Relaxed structures: YInSn

Films of YInSn with (11-20) faces were cut to different thicknesses. Each has the bulk's composition, and bare surfaces. The in-plane lattice was held at the bulk's, and all atoms relaxed.

YInSn (P3m1), relaxed in PBEsol (Quantum ESPRESSO):
{"group": "P3m1", "cell": {"a": 4.575, "c": 4.305}, "sites": [["In", "1b", "1/3", "2/3", 0.3448], ["Sn", "1c", "2/3", "1/3", 0.5883], ["Y", "1a", 0, 0, 0.979]]}

The (11-20) surface of YInSn (P3m1), 4.6 Å film, relaxed in r2SCAN (VASP):
6
Lattice="4.5756 0 0 0 7.8972 0 0 0 15.2843" pbc="T T F"
In 2.422 1.427 6.035
Sn 2.422 6.372 6.488
Y 0.134 4.047 7.118
Y 0.134 0.098 8.167
Sn 2.422 2.423 8.796
In 2.422 5.376 9.249

The (11-20) surface of YInSn (P3m1), 4.6 Å film, relaxed in PBEsol (Quantum ESPRESSO):
6
Lattice="4.305 0 0 0 7.9237 0 0 0 15.2843" pbc="T T F"
In 2.279 1.467 6.025
Sn 2.278 6.379 6.452
Y 0.126 4.039 7.07
Y 0.126 0.077 8.215
Sn 2.278 2.418 8.833
In 2.279 5.429 9.259

The (11-20) surface of YInSn (P3m1), 6.9 Å film, relaxed in r2SCAN (VASP):
9
Lattice="4.5756 0 0 0 7.8972 0 0 0 17.5687" pbc="T T F"
In 2.438 1.477 6.011
Sn 2.413 6.453 6.223
Y 0.13 4.064 6.767
Sn 2.413 2.427 8.784
In 2.421 5.32 8.784
Y 0.134 7.75 8.784
Y 0.13 4.064 10.801
Sn 2.413 6.453 11.345
In 2.438 1.477 11.557

The (11-20) surface of YInSn (P3m1), 6.9 Å film, relaxed in PBEsol (Quantum ESPRESSO):
9
Lattice="4.305 0 0 0 7.9237 0 0 0 17.5687" pbc="T T F"
In 2.28 1.477 6.034
Sn 2.278 6.489 6.232
Y 0.126 4.025 6.779
Sn 2.277 2.458 8.784
In 2.278 5.352 8.784
Y 0.126 7.827 8.784
Y 0.126 4.025 10.79
Sn 2.278 6.489 11.336
In 2.28 1.477 11.534

The (11-20) surface of YInSn (P3m1), 9.1 Å film, relaxed in r2SCAN (VASP):
12
Lattice="4.5756 0 0 0 7.8972 0 0 0 19.853" pbc="T T F"
In 4.334 1.118 5.999
Sn 2.042 6.835 6.645
Y 4.326 4.404 6.953
Sn 2.041 2.388 8.108
In 2.037 5.247 9.067
Y 4.325 7.648 9.12
Y 4.325 3.699 10.733
In 2.037 1.298 10.786
Sn 2.041 6.337 11.745
Y 4.326 0.455 12.9
Sn 2.042 2.886 13.208
In 4.334 5.067 13.854

The (11-20) surface of YInSn (P3m1), 9.1 Å film, relaxed in PBEsol (Quantum ESPRESSO):
12
Lattice="4.305 0 0 0 7.9237 0 0 0 19.853" pbc="T T F"
In 4.071 1.145 6.038
Sn 1.92 6.861 6.636
Y 4.073 4.4 6.904
Sn 1.919 2.38 8.147
In 1.921 5.262 9.038
Y 4.073 7.684 9.11
Y 4.073 3.722 10.743
In 1.921 1.301 10.815
Sn 1.919 6.342 11.706
Y 4.073 0.439 12.949
Sn 1.92 2.899 13.217
In 4.071 5.107 13.815

The (11-20) surface of YInSn (P3m1), 11.4 Å film, relaxed in r2SCAN (VASP):
15
Lattice="4.5756 0 0 0 7.8972 0 0 0 22.1373" pbc="T T F"
In 2.574 1.535 6.028
Sn 2.574 6.331 6.624
Y 0.286 3.99 6.937
Y 0.286 0.144 8.24
Sn 2.574 2.589 8.817
In 2.574 5.496 9.359
In 2.574 0.797 11.069
Y 0.286 3.585 11.069
Sn 0.286 6.779 11.069
In 2.574 5.496 12.778
Sn 2.574 2.589 13.32
Y 0.286 0.144 13.898
Y 0.286 3.99 15.2
Sn 2.574 6.331 15.513
In 2.574 1.535 16.109

The (11-20) surface of YInSn (P3m1), 11.4 Å film, relaxed in PBEsol (Quantum ESPRESSO):
15
Lattice="4.305 0 0 0 7.9237 0 0 0 22.1373" pbc="T T F"
In 2.422 1.552 6.06
Sn 2.422 6.399 6.552
Y 0.27 4.021 6.916
Y 0.27 0.159 8.329
Sn 2.422 2.597 8.822
In 2.422 5.498 9.252
In 2.422 0.801 11.069
Y 0.269 3.579 11.069
Sn 0.269 6.672 11.069
In 2.422 5.498 12.885
Sn 2.422 2.597 13.315
Y 0.27 0.159 13.808
Y 0.27 4.021 15.221
Sn 2.422 6.399 15.585
In 2.422 1.552 16.077
